Relaxed crystal structures

AgPdO2 (P2/m), relaxed in r2SCAN+rVV10:
{"group": "P2/m", "cell": {"a": 6.163, "b": 3.006, "c": 6.306, "beta": 117.01}, "sites": [["Ag", "1a", 0, 0, 0], ["Ag", "1c", 0, 0, 0.5], ["Pd", "1d", 0.5, 0, 0], ["Pd", "1h", 0.5, 0.5, 0.5], ["O", "2m", 0.2623, 0, 0.3571], ["O", "2n", 0.3986, 0.5, 0.7621]]}

Li2PdO2 (Immm), relaxed in r2SCAN+rVV10:
{"group": "Immm", "cell": {"a": 3.724, "b": 2.985, "c": 9.161}, "sites": [["Pd", "2b", 0, 0.5, 0.5], ["Li", "4j", 0.5, 0, 0.2996], ["O", "4i", 0, 0, 0.3487]]}

CaPdO3 (R-3), relaxed in r2SCAN+rVV10:
{"group": "R-3", "cell": {"a": 5.363, "c": 14.951}, "sites": [["Ca", "6c", 0, 0, 0.3631], ["Pd", "6c", 0, 0, 0.1617], ["O", "18f", 0.3171, 0.0321, 0.2402]]}

Na2PdO2 (Immm), relaxed in r2SCAN+rVV10:
{"group": "Immm", "cell": {"a": 4.528, "b": 3.063, "c": 9.569}, "sites": [["Pd", "2b", 0, 0.5, 0.5], ["Na", "4j", 0.5, 0, 0.321], ["O", "4i", 0, 0, 0.3592]]}

Na2PdO2 (Immm), relaxed in r2SCAN+rVV10:
{"group": "Immm", "cell": {"a": 7.435, "b": 5.634, "c": 3}, "sites": [["Pd", "2a", 0, 0, 0], ["Na", "4f", 0.3283, 0, 0.5], ["O", "4h", 0, 0.2433, 0.5]]}

PdGeO3 (Pmma), relaxed in r2SCAN+rVV10:
{"group": "Pmma", "cell": {"a": 7.229, "b": 3.048, "c": 5.622}, "sites": [["Pd", "2c", 0, 0, 0.5], ["Ge", "2f", 0.25, 0.5, 0.0962], ["O", "2e", 0.25, 0, 0.9412], ["O", "4j", 0.0451, 0.5, 0.2699]]}

CaPdO2 (C2/m), relaxed in r2SCAN+rVV10:
{"group": "C2/m", "cell": {"a": 6.596, "b": 3.09, "c": 6.191, "beta": 124.83}, "sites": [["Pd", "2a", 0, 0, 0], ["Ca", "2d", 0, 0.5, 0.5], ["O", "4i", 0.3196, 0, 0.7385]]}
